Relaxed structures: Fm-3m BaF2(111) on P-3m1 SrMg2As2(0001)

1 cell of BaF2(111) on 1 of SrMg2As2(0001), with [1-10] along [11-20]; the film is strained by +1.1% and +1.1% in the plane and −0.8% along its normal. The learned potential PET-MAD placed the film on the substrate, for up to three pairs of terminations. DFT then relaxed up to 6 Å on each side of the interface, with the rest of the substrate held and the rest of the film rigid, and the same atoms of each slab alone.

The strained slab of Fm-3m BaF2(111) alone (6 Ba and 12 F atoms), relaxed in r2SCAN+rVV10:
18
Lattice="4.402 0 0 -2.201 3.8122 0 0 0 33.6" pbc="T T F"
F -0.003 2.547 7.196
Ba 2.193 1.277 7.985
F 4.398 0.007 8.868
F 2.196 1.283 10.616
Ba -0.006 0.013 11.502
F -0.002 2.555 12.38
F -0.002 0.014 14.169
Ba -0.002 2.555 15.037
F 2.199 1.284 15.904
F -0.002 2.555 17.693
Ba 2.199 1.284 18.561
F -0.002 0.014 19.429
F 2.199 1.284 21.218
Ba -0.007 0.013 22.096
F -0.001 2.557 22.983
F -0.003 0.01 24.731
Ba -0.005 2.549 25.613
F 2.2 1.282 26.404
